Relaxed structures from a DFT study of one added water molecule (whole or as two hydroxyls) in amorphous In-Ga-Zn oxide (In:Ga:Zn = 3:2:1)

They can include metastable forms and reference structures, such as a clean host or a free molecule. Learned potentials proposed many of the starting structures, and made any amorphous part.

A periodic cell (Ga24H2In36O103Zn12), relaxed in r2SCAN:
177
Lattice="13.0751 0 0 0 13.0751 0 0 0 13.0751" pbc="T T T"
O 10.17 2.999 0.018
O 11.711 0.405 0.328
In 7.761 7.369 0.32
In 8.258 2.005 0.421
O 1.173 1.32 0.677
In 12.202 2.401 0.654
Zn 12.582 7.468 0.736
O 6.132 2.524 0.773
O 1.054 11.636 0.807
In 9.4 4.759 0.894
O 4.153 6.054 0.892
O 5.998 8.542 0.898
O 10.693 11.149 1.03
In 7.173 12.078 1.003
O 7.36 5.419 1.084
O 3.17 9.05 1.238
O 3.625 13.041 1.311
O 0.292 3.86 1.441
In 5.557 4.449 1.463
Ga 4.489 7.728 1.611
Ga 9.607 9.609 1.641
In 12.589 10.352 1.559
O 8.9 0.491 1.696
Zn 4.823 1.389 1.845
Zn 1.972 3.029 1.833
O 11.16 8.413 1.783
Ga 1.861 12.988 1.933
O 8.035 10.71 2.232
O 3.872 3.228 2.289
O 0.582 6.887 2.272
O 8.534 8.023 2.304
In 10.837 12.918 2.314
O 8.591 3.209 2.44
O 6.335 0.219 2.499
O 10.809 5.127 2.472
Ga 3.361 10.311 2.621
O 11.616 1.958 2.791
O 5.163 10.539 2.886
In 12.966 5.083 2.992
In 6.786 9.088 2.979
O 12.819 12.586 3.018
O 1.649 1.379 3.309
In 10.156 7.036 3.267
O 5.368 7.534 3.276
O 2.38 11.713 3.31
Zn 10.337 3.365 3.363
O 0.055 9.79 3.537
In 8.011 1 3.575
O 5.682 4.699 3.622
O 10.166 10.13 3.573
O 1.814 4.41 3.685
Zn 7.66 4.399 3.782
In 1.164 7.975 3.85
Ga 3.677 4.249 3.949
O 2.934 9.027 3.912
Ga 12.897 1.28 3.967
Zn 8.638 11.213 4.13
O 9.791 12.92 4.201
In 5.456 12.011 4.265
O 4.604 0.839 4.395
O 8.812 5.835 4.368
Ga 11.509 9.501 4.566
Ga 2.86 1.308 4.683
Ga 5.437 6.349 4.697
In 0.722 11.567 4.714
O 11.528 7.687 4.794
O 7.418 9.788 4.847
O 7.398 2.552 4.878
O 12.253 4.995 5.016
O 3.748 5.765 5.084
O 7.267 12.622 5.062
O 10.304 2.733 5.192
O 0.213 2.55 5.431
O 3.451 2.958 5.36
O 12.552 0.153 5.51
Zn 1.471 4.096 5.55
Ga 3.193 9.585 5.629
In 5.489 2.102 5.832
O 1.31 7.327 5.75
O 11.96 10.663 5.928
O 4.363 11.041 5.858
O 2.135 0.198 5.955
Ga 11.75 3.502 6.016
O 6.516 6.237 6.134
In 10.666 12.575 6.137
Ga 8.731 2.644 6.22
O 1.637 10.387 6.222
In 8.616 6.33 6.396
In 12.55 6.536 6.453
Ga 8.105 9.722 6.532
O 4.072 8.298 6.56
Zn 0.575 1.086 6.825
O 8.665 4.266 6.94
O 9.101 8.298 6.929
O 9.201 11.239 6.913
In 2.939 6.481 6.995
O 8.961 1.045 7.082
O 1.204 5.036 7.19
In 7.431 12.526 7.228
O 5.498 0.326 7.269
In 3.487 12.359 7.29
O 6.089 2.998 7.523
O 10.62 6.244 7.526
In 0.081 10.036 7.627
O 6.821 10.484 7.627
Zn 6.22 4.971 7.738
O 11.66 3.668 7.814
In 5.081 9.503 7.906
O 12.83 7.945 8.025
O 4.306 5.295 8.143
O 11.066 12.938 8.239
O 0.546 1.689 8.565
In 10.588 8.073 8.566
O 3.305 0.81 8.743
In 9.767 4.569 8.687
O 7.756 5.873 8.743
O 3.631 10.796 8.697
O 0.917 11.707 8.723
H 2.47 1.312 8.832
In 0.508 3.801 8.802
O 2.643 7.423 8.931
O 11.423 10.013 8.853
Zn 9.96 11.298 8.875
Ga 9.692 1.022 8.998
In 5.266 1.623 8.993
O 5.633 7.935 9.141
O 8.357 12.708 9.282
O 9.272 2.701 9.547
In 12.722 0.145 9.692
Ga 3.877 4.412 9.684
O 2.352 3.401 9.806
Ga 7.309 7.308 9.761
O 8.884 8.338 9.815
In 0.792 7.342 9.899
Ga 2.177 10.927 9.855
Ga 4.1 7.411 10.053
O 5.242 3.307 10.162
O 0.318 5.362 10.192
O 1.063 9.443 10.35
O 5.749 0.332 10.633
O 10.824 0.901 10.639
O 10.538 4.851 10.565
O 11.611 7.758 10.593
O 7.106 10.52 10.774
Ga 7.244 12.374 10.786
H 8.125 2.724 10.859
O 10.01 10.767 10.893
O 4.105 5.789 10.961
In 12.068 9.807 11.009
O 1.161 0.517 11.147
Zn 10.711 2.923 11.088
Ga 8.648 9.549 11.198
O 3.972 8.684 11.399
O 12.388 11.801 11.428
Ga 10.892 6.325 11.544
O 6.894 7.737 11.511
In 1.986 2.351 11.639
O 2.773 11.21 11.571
O 7.604 2.753 11.697
O 12.788 3.058 11.722
Zn 5.651 2.418 11.831
Ga 0.343 4.809 11.988
O 1.733 7.14 12.049
In 5.722 9.516 12.057
In 10.373 12.451 12.124
O 3.867 1.692 12.173
In 4.025 12.723 12.29
O 8.237 12.865 12.33
In 2.128 9.243 12.386
Ga 3.026 5.906 12.467
O 2.072 4.334 12.572
Ga 0.369 12.854 12.649
O 12.197 5.89 12.796
O 9.53 6.421 12.766
O 0.013 9.201 12.941
O 5.616 11.47 12.854
O 8.741 9.279 12.999

A periodic cell (Ga24H2In36O103Zn12), relaxed in HSE06:
177
Lattice="13.0751 0 0 0 13.0751 0 0 0 13.0751" pbc="T T T"
O 10.176 3.034 0.035
O 11.688 0.421 0.324
In 7.764 7.371 0.302
In 8.26 2.075 0.487
O 1.156 1.32 0.694
In 12.204 2.411 0.654
Zn 12.581 7.465 0.745
O 6.124 2.539 0.773
O 1.022 11.652 0.818
In 9.425 4.802 0.904
O 4.16 6.051 0.878
O 5.998 8.542 0.884
O 7.359 5.424 1.035
In 7.176 12.087 0.992
O 10.693 11.159 1.072
O 3.171 9.045 1.238
O 3.601 13.057 1.339
O 0.282 3.854 1.467
In 5.566 4.46 1.456
In 12.578 10.342 1.541
Ga 4.492 7.726 1.594
Ga 9.598 9.602 1.641
O 8.896 0.541 1.724
O 11.154 8.417 1.777
Zn 4.826 1.399 1.851
Zn 1.961 3.022 1.871
Ga 1.834 12.985 1.951
O 8.021 10.712 2.219
O 3.879 3.241 2.295
O 0.578 6.903 2.296
O 8.52 8.014 2.29
In 10.837 12.944 2.308
O 8.61 3.289 2.411
O 6.336 0.207 2.493
O 10.821 5.164 2.488
Ga 3.348 10.289 2.637
O 11.618 1.956 2.799
O 5.144 10.526 2.901
In 12.971 5.101 2.989
In 6.782 9.085 2.963
O 12.81 12.604 3.029
O 1.653 1.369 3.332
Zn 10.345 3.372 3.35
In 10.146 7.064 3.278
O 5.361 7.541 3.263
O 2.354 11.691 3.306
O 0.028 9.8 3.524
In 7.999 0.937 3.606
O 5.699 4.714 3.601
O 10.114 10.042 3.594
O 1.819 4.403 3.68
Zn 7.672 4.429 3.773
In 1.133 7.993 3.873
O 2.907 9.024 3.931
Ga 12.896 1.277 3.981
Ga 3.678 4.243 3.955
Zn 8.631 11.176 4.128
O 9.797 12.883 4.201
In 5.447 11.99 4.268
O 4.615 0.812 4.415
O 8.824 5.859 4.386
Ga 11.499 9.495 4.563
Ga 2.876 1.301 4.694
Ga 5.437 6.348 4.676
In 0.705 11.561 4.699
O 11.547 7.684 4.788
O 7.396 9.759 4.84
O 7.414 2.523 4.859
O 12.303 4.987 5.027
O 3.759 5.757 5.086
O 7.259 12.581 5.058
O 10.302 2.754 5.188
O 3.498 2.943 5.343
O 0.205 2.539 5.441
O 12.562 0.136 5.519
Zn 1.417 4.132 5.529
Ga 3.168 9.597 5.643
O 1.305 7.286 5.74
In 5.503 2.098 5.82
O 11.935 10.656 5.922
O 4.335 11.051 5.855
O 2.165 0.206 5.981
Ga 11.749 3.502 6.016
O 6.514 6.231 6.111
In 10.676 12.549 6.134
Ga 8.732 2.646 6.215
O 1.583 10.363 6.195
In 8.601 6.329 6.41
In 12.543 6.542 6.458
Ga 8.085 9.711 6.522
O 4.037 8.319 6.588
Zn 0.596 1.077 6.829
O 8.687 4.266 6.942
O 9.076 8.292 6.939
O 9.189 11.231 6.894
In 2.942 6.476 6.998
O 8.949 1.05 7.081
O 1.22 5.032 7.198
In 7.447 12.515 7.225
O 5.535 0.332 7.264
In 3.542 12.39 7.294
O 6.099 3.001 7.499
O 10.623 6.259 7.527
In 0.057 10.043 7.621
O 6.797 10.482 7.603
Zn 6.206 4.982 7.728
O 11.677 3.693 7.808
In 5.065 9.506 7.92
O 12.83 7.957 8.016
O 4.296 5.289 8.148
O 11.067 12.937 8.223
O 0.532 1.693 8.568
In 10.577 8.075 8.567
O 3.351 0.846 8.721
In 9.789 4.564 8.678
O 7.749 5.893 8.724
O 3.616 10.812 8.684
O 0.885 11.688 8.746
H 2.524 1.345 8.825
In 0.525 3.8 8.791
O 11.411 10.003 8.846
O 2.641 7.407 8.938
Zn 9.965 11.301 8.876
Ga 9.702 1.018 8.989
In 5.313 1.642 8.978
O 5.621 7.946 9.146
O 8.386 12.69 9.275
O 9.304 2.698 9.546
In 12.723 0.154 9.698
Ga 3.881 4.406 9.69
Ga 7.308 7.323 9.748
O 2.351 3.403 9.819
O 8.881 8.349 9.811
In 0.789 7.338 9.881
Ga 2.167 10.917 9.853
Ga 4.093 7.411 10.062
O 5.239 3.298 10.168
O 0.319 5.362 10.175
O 1.063 9.428 10.351
O 5.823 0.38 10.601
O 10.833 0.885 10.627
O 10.526 4.867 10.555
O 11.612 7.766 10.583
O 7.113 10.53 10.788
Ga 7.273 12.382 10.787
H 8.154 2.695 10.894
O 10.028 10.753 10.907
O 4.105 5.787 10.959
In 12.079 9.808 10.999
Zn 10.708 2.931 11.096
O 1.135 0.533 11.165
Ga 8.653 9.552 11.201
O 3.984 8.7 11.394
O 12.384 11.796 11.44
Ga 10.898 6.332 11.534
O 6.905 7.755 11.501
In 1.996 2.345 11.639
O 2.753 11.198 11.573
O 7.626 2.699 11.72
O 12.776 3.063 11.733
Zn 5.666 2.35 11.811
Ga 0.341 4.807 11.963
O 1.755 7.135 12.032
O 3.86 1.635 12.147
In 5.731 9.524 12.056
In 10.378 12.452 12.111
O 8.26 12.82 12.345
In 2.133 9.22 12.378
In 3.976 12.687 12.352
Ga 3.027 5.89 12.462
O 2.061 4.327 12.559
Ga 0.347 12.867 12.661
O 12.213 5.902 12.773
O 9.547 6.44 12.764
O 0.026 9.199 12.94
O 5.609 11.481 12.85
O 8.745 9.274 12.998

A periodic cell (Ga24H2In36O103Zn12), relaxed in r2SCAN:
177
Lattice="13.0751 0 0 0 13.0751 0 0 0 13.0751" pbc="T T T"
O 8.76 9.374 0.017
O 6.469 3.019 0.095
O 11.685 0.394 0.404
In 7.78 7.458 0.382
In 8.153 1.928 0.618
In 12.183 2.376 0.678
O 1.101 1.207 0.829
Zn 12.532 7.398 0.757
Zn 2.228 2.889 0.858
In 9.347 4.765 0.919
O 4.155 6.084 0.853
O 5.975 8.626 0.915
O 1.021 11.589 0.927
In 7.091 12.109 1.046
O 0.411 3.888 1.134
O 10.715 11.143 1.16
In 5.593 4.487 1.319
O 7.394 5.564 1.284
O 3.147 9.095 1.327
O 3.501 13.022 1.545
Ga 4.47 7.759 1.585
In 12.579 10.257 1.594
Ga 9.589 9.643 1.727
O 9.064 0.467 1.809
O 11.159 8.412 1.836
O 6.553 0.838 2.016
O 3.924 3.156 2.041
Ga 1.688 12.968 2.16
Zn 4.682 1.276 2.265
O 0.588 6.859 2.27
O 7.98 10.803 2.308
O 10.889 5.098 2.419
O 8.521 8.093 2.4
In 10.942 12.936 2.412
O 8.599 3.234 2.484
Ga 3.354 10.34 2.749
In 13.066 4.949 2.823
O 11.761 2.079 2.874
In 6.751 9.135 3.003
O 5.16 10.664 2.964
O 12.874 12.642 3.142
In 10.213 7.014 3.247
O 5.318 7.579 3.259
Zn 10.364 3.429 3.405
O 1.696 1.312 3.51
O 5.62 4.668 3.486
O 2.336 11.682 3.49
In 8.113 1.057 3.581
O 0.017 9.78 3.598
O 1.821 4.362 3.661
Zn 7.625 4.505 3.737
O 10.082 10.075 3.683
Ga 3.652 4.142 3.801
In 1.149 7.953 3.849
O 2.922 9.035 4.016
Ga 12.987 1.347 4.12
Zn 8.661 11.287 4.175
O 4.707 0.614 4.293
O 9.892 12.938 4.299
O 8.941 5.78 4.357
Ga 5.348 6.299 4.587
Ga 11.473 9.482 4.639
In 5.532 11.707 4.698
Ga 2.978 1.161 4.769
O 11.574 7.669 4.799
In 0.683 11.521 4.826
O 7.452 2.583 4.859
O 7.209 9.96 4.916
O 12.369 4.984 4.969
O 3.699 5.68 5.036
O 7.314 12.701 4.989
O 10.349 2.727 5.209
O 3.685 2.848 5.194
Zn 1.379 4.245 5.481
O 0.278 2.572 5.608
O 12.693 0.163 5.667
In 5.589 2.046 5.731
O 1.359 7.419 5.785
Ga 3.072 9.482 5.783
O 6.565 6.162 5.896
Ga 11.778 3.539 6.01
O 11.946 10.656 5.985
O 2.32 0.279 6.22
Ga 8.757 2.666 6.227
O 4.297 10.926 6.153
In 10.758 12.582 6.198
O 1.586 10.379 6.35
In 8.64 6.372 6.364
In 12.581 6.58 6.442
Ga 8.101 9.756 6.539
O 4.078 8.251 6.655
O 9.181 8.365 6.784
O 8.75 4.294 6.91
O 9.212 11.267 6.896
Zn 0.727 1.132 7.008
In 2.967 6.446 7.002
O 8.984 1.083 7.117
O 5.596 0.331 7.173
O 1.194 5.112 7.174
In 7.526 12.561 7.247
O 6.223 3.033 7.407
O 10.659 6.276 7.497
Zn 6.288 5.029 7.551
In 3.58 12.413 7.578
In 0.06 10.032 7.738
O 6.836 10.519 7.657
O 11.698 3.701 7.812
In 5.096 9.511 7.962
O 4.437 5.353 8.074
O 12.811 7.943 8.071
O 11.087 12.945 8.275
O 7.773 6.067 8.453
In 9.861 4.588 8.63
In 10.563 8.078 8.574
O 0.586 1.728 8.798
In 0.505 3.89 8.788
O 0.903 11.724 8.825
In 5.521 1.749 8.9
O 11.383 10.028 8.907
O 3.642 10.755 8.882
O 3.623 0.842 8.997
Ga 9.722 1.033 9.035
O 2.607 7.327 8.99
Zn 9.931 11.299 8.96
O 5.634 7.967 9.252
O 8.416 12.694 9.288
O 9.376 2.734 9.531
O 2.469 3.624 9.549
Ga 4.035 4.541 9.647
In 12.623 0.096 9.807
Ga 7.316 7.223 9.823
O 8.866 8.347 9.787
In 0.748 7.275 9.971
Ga 2.124 10.879 9.955
Ga 4.058 7.489 10.101
O 5.374 3.409 10.193
O 0.196 5.293 10.278
In 2.375 1.76 10.371
O 1.01 9.403 10.378
O 6.13 0.742 10.635
O 10.091 5.014 10.632
O 11.596 7.743 10.608
O 10.736 0.79 10.702
H 6.798 4.697 10.722
Ga 7.34 12.498 10.835
H 8.317 5.128 10.931
O 7.09 10.681 10.868
O 7.375 5.422 11.047
O 4.199 5.853 10.976
O 9.95 10.734 10.973
Zn 10.567 2.949 11.121
In 12.011 9.776 11.07
O 1.096 0.425 11.205
Ga 8.543 9.503 11.244
O 7.057 8.06 11.54
O 3.952 8.723 11.476
Ga 10.875 6.335 11.591
O 12.354 11.748 11.568
O 12.446 3.045 11.743
O 2.662 11.159 11.697
Zn 5.425 2.26 11.781
O 1.758 7.125 12.038
O 3.642 1.577 12.087
Ga 0.336 4.601 12.096
In 5.673 9.641 12.079
In 10.345 12.394 12.244
O 2.182 4.244 12.414
Ga 3.024 5.864 12.428
O 8.229 12.991 12.448
In 2.084 9.194 12.47
In 3.732 12.661 12.615
O 12.215 5.862 12.761
Ga 0.357 12.844 12.766
O 9.588 6.514 12.918
O 5.503 11.582 12.908
O 13.058 9.129 12.973
O 9.905 2.967 13.061

A periodic cell (Ga24H2In36O103Zn12), relaxed in HSE06:
177
Lattice="13.0751 0 0 0 13.0751 0 0 0 13.0751" pbc="T T T"
O 8.779 9.353 0.016
O 6.436 2.991 0.134
O 11.674 0.4 0.399
In 7.791 7.456 0.373
In 8.142 1.948 0.661
In 12.186 2.369 0.694
O 1.092 1.22 0.837
O 4.16 6.086 0.848
Zn 12.534 7.404 0.775
In 9.343 4.775 0.933
O 5.984 8.619 0.908
O 1.008 11.609 0.918
Zn 2.167 2.954 0.97
In 7.102 12.114 1.034
O 0.362 3.883 1.209
O 7.386 5.564 1.246
O 10.718 11.146 1.175
In 5.589 4.496 1.319
O 3.151 9.089 1.327
O 3.495 13.035 1.535
Ga 4.479 7.76 1.574
In 12.578 10.271 1.58
Ga 9.594 9.633 1.726
O 9.066 0.499 1.837
O 11.151 8.405 1.846
O 6.559 0.816 2.028
O 3.919 3.169 2.061
Ga 1.689 12.967 2.148
Zn 4.685 1.28 2.259
O 0.583 6.866 2.3
O 7.972 10.803 2.291
O 10.871 5.111 2.441
O 8.511 8.088 2.393
In 10.936 12.941 2.41
O 8.591 3.26 2.491
Ga 3.351 10.32 2.755
O 11.743 2.046 2.882
In 13.055 4.977 2.863
In 6.753 9.135 2.99
O 5.15 10.647 2.977
O 12.86 12.631 3.135
In 10.192 7.02 3.261
O 5.313 7.592 3.252
Zn 10.361 3.412 3.399
O 1.695 1.287 3.519
O 5.622 4.684 3.472
O 2.319 11.662 3.466
In 8.106 1.03 3.603
O 0.005 9.773 3.576
O 1.824 4.365 3.665
O 10.066 10.046 3.68
Ga 3.654 4.149 3.812
Zn 7.624 4.518 3.751
In 1.146 7.963 3.863
O 2.91 9.037 4.033
Ga 12.986 1.325 4.116
Zn 8.659 11.27 4.166
O 4.714 0.607 4.3
O 9.897 12.918 4.305
O 8.924 5.809 4.382
Ga 5.341 6.306 4.57
Ga 11.468 9.469 4.617
In 5.536 11.701 4.684
Ga 2.988 1.158 4.767
O 11.562 7.664 4.8
In 0.672 11.502 4.794
O 7.459 2.56 4.867
O 7.211 9.945 4.902
O 12.378 4.981 4.986
O 3.704 5.684 5.042
O 7.311 12.68 4.984
O 10.342 2.743 5.22
O 3.706 2.84 5.18
Zn 1.373 4.239 5.483
O 0.27 2.556 5.595
O 12.708 0.135 5.656
In 5.594 2.041 5.731
O 1.337 7.378 5.774
Ga 3.076 9.517 5.788
O 6.553 6.158 5.878
Ga 11.786 3.528 6.008
O 11.938 10.637 5.966
O 4.297 10.951 6.14
O 2.359 0.296 6.237
Ga 8.754 2.677 6.24
In 10.775 12.543 6.184
O 1.555 10.366 6.32
In 8.614 6.369 6.391
In 12.568 6.58 6.449
Ga 8.092 9.748 6.529
O 4.046 8.281 6.683
O 9.157 8.356 6.804
O 8.774 4.299 6.939
O 9.205 11.26 6.874
Zn 0.741 1.116 6.993
In 2.954 6.461 7.007
O 8.955 1.097 7.133
O 5.635 0.345 7.174
O 1.214 5.101 7.181
In 7.542 12.553 7.241
O 6.202 3.052 7.389
Zn 6.243 5.055 7.542
O 10.664 6.287 7.512
O 6.818 10.516 7.633
In 3.64 12.441 7.568
In 0.045 10.029 7.721
O 11.743 3.716 7.805
In 5.087 9.516 7.98
O 4.397 5.356 8.086
O 12.813 7.949 8.066
O 11.093 12.946 8.247
O 7.719 6.104 8.426
In 9.927 4.573 8.622
In 10.556 8.078 8.581
O 0.599 1.72 8.784
In 0.545 3.881 8.783
O 0.871 11.697 8.835
In 5.556 1.776 8.892
O 11.38 10.016 8.898
O 3.633 10.778 8.861
O 3.666 0.867 8.968
Ga 9.731 1.025 9.019
O 2.596 7.334 8.999
Zn 9.947 11.3 8.962
O 5.612 7.988 9.273
O 8.444 12.671 9.279
O 9.43 2.73 9.518
O 2.469 3.604 9.608
Ga 4.027 4.536 9.659
In 12.624 0.096 9.795
Ga 7.308 7.239 9.813
O 8.868 8.347 9.793
Ga 2.118 10.868 9.944
In 0.743 7.276 9.967
Ga 4.039 7.492 10.118
O 5.388 3.425 10.185
O 0.215 5.288 10.262
In 2.402 1.713 10.353
O 1.012 9.395 10.386
O 6.222 0.78 10.593
O 10.095 5.034 10.61
O 11.598 7.751 10.609
O 10.744 0.764 10.682
H 6.81 4.701 10.682
Ga 7.377 12.5 10.832
H 8.323 5.137 10.894
O 7.108 10.687 10.886
O 7.384 5.421 11.011
O 4.169 5.852 10.981
O 9.971 10.722 10.985
Zn 10.548 2.95 11.141
In 12.027 9.779 11.063
O 1.065 0.457 11.2
Ga 8.557 9.502 11.249
O 7.065 8.062 11.54
O 3.962 8.743 11.48
Ga 10.873 6.342 11.59
O 12.358 11.746 11.569
O 2.647 11.162 11.687
Zn 5.453 2.252 11.759
O 12.414 3.065 11.786
O 3.697 1.492 12.009
O 1.774 7.142 12.023
Ga 0.321 4.611 12.075
In 5.692 9.633 12.079
In 10.36 12.393 12.231
Ga 3.01 5.867 12.441
O 2.138 4.27 12.481
In 2.089 9.196 12.463
O 8.248 12.978 12.46
In 3.739 12.625 12.628
O 12.23 5.886 12.745
Ga 0.35 12.861 12.76
O 9.589 6.498 12.915
O 5.513 11.566 12.915
O 13.071 9.137 12.983
O 9.862 2.98 13.067
